Relaxed surfaces of FeB (Cmcm)

Miller indices refer to the conventional cell with roughly a = 3.0 Å, b = 7.8 Å, c = 3.0 Å. A slab's termination, or an adsorbate's site, needn't be the most stable one. Unless it was free, the lattice is the bulk crystal's, which may come from another functional.

A (010) slab (4 B and 4 Fe atoms, net moment 7.6 μB), relaxed in r2SCAN:
8
Lattice="2.9048 0 0 0 2.9223 0 0 0 20.1493" pbc="T T F"
Fe 0 0.731 7.207
B 1.452 2.192 7.555
B 1.452 0.731 8.644
Fe 0 2.192 9.312
Fe 1.452 0.731 10.837
B 0 2.192 11.505
B 0 0.731 12.594
Fe 1.452 2.192 12.943

A (010) slab with O added as an adsorbate (16 B, 16 Fe and 1 O atoms, net moment 30.8 μB), relaxed in r2SCAN with the first 16 atoms held:
33
Lattice="0 5.8446 0 -5.8095 -2.9223 0 0 0 20.1493" pbc="T T F"
Fe -2.905 0.731 5.957
Fe 0 0.731 5.957
Fe -2.905 3.653 5.957
Fe 0 3.653 5.957
B -4.357 -0.731 6.305
B -1.452 -0.731 6.305
B -4.357 2.192 6.305
B -1.452 2.192 6.305
B -4.357 -2.192 7.394
B -4.357 0.731 7.394
B -1.452 0.731 7.394
B -1.452 3.653 7.394
Fe -2.905 -0.731 8.062
Fe -2.905 2.192 8.062
Fe 0 2.192 8.062
Fe 0 5.114 8.062
Fe -4.37 -2.192 9.585
Fe -4.374 0.731 9.596
Fe -1.439 0.731 9.593
Fe -1.441 3.653 9.592
B -2.892 -0.738 10.254
B -2.892 2.199 10.254
B -0.007 2.16 10.253
B -0.007 5.146 10.253
B -5.788 0.731 11.282
B -2.94 0.731 11.257
B -2.908 3.653 11.313
Fe -4.374 -0.767 11.709
Fe -4.374 2.228 11.709
Fe -1.447 2.208 11.749
Fe -1.447 5.098 11.749
B -5.647 -2.192 12.623
O -0.994 0.731 13.205

A (010) slab (16 B and 16 Fe atoms, net moment 30.2 μB), relaxed in r2SCAN with the first 16 atoms held:
32
Lattice="0 5.8446 0 -5.8095 -2.9223 0 0 0 20.1493" pbc="T T F"
Fe -2.905 0.731 5.957
Fe 0 0.731 5.957
Fe -2.905 3.653 5.957
Fe 0 3.653 5.957
B -4.357 -0.731 6.305
B -1.452 -0.731 6.305
B -4.357 2.192 6.305
B -1.452 2.192 6.305
B -4.357 -2.192 7.394
B -4.357 0.731 7.394
B -1.452 0.731 7.394
B -1.452 3.653 7.394
Fe -2.905 -0.731 8.062
Fe -2.905 2.192 8.062
Fe 0 2.192 8.062
Fe 0 5.114 8.062
Fe -4.359 -2.192 9.587
Fe -4.356 0.731 9.589
Fe -1.451 0.731 9.587
Fe -1.454 3.653 9.589
B -2.905 -0.731 10.255
B -2.905 2.192 10.255
B 0 2.19 10.253
B 0 5.116 10.253
B -2.906 0.731 11.348
B -2.904 3.653 11.348
B 0 3.653 11.345
B 0 0.731 11.351
Fe -4.358 -0.732 11.692
Fe -1.452 -0.729 11.692
Fe -4.358 2.193 11.692
Fe -1.452 2.19 11.692
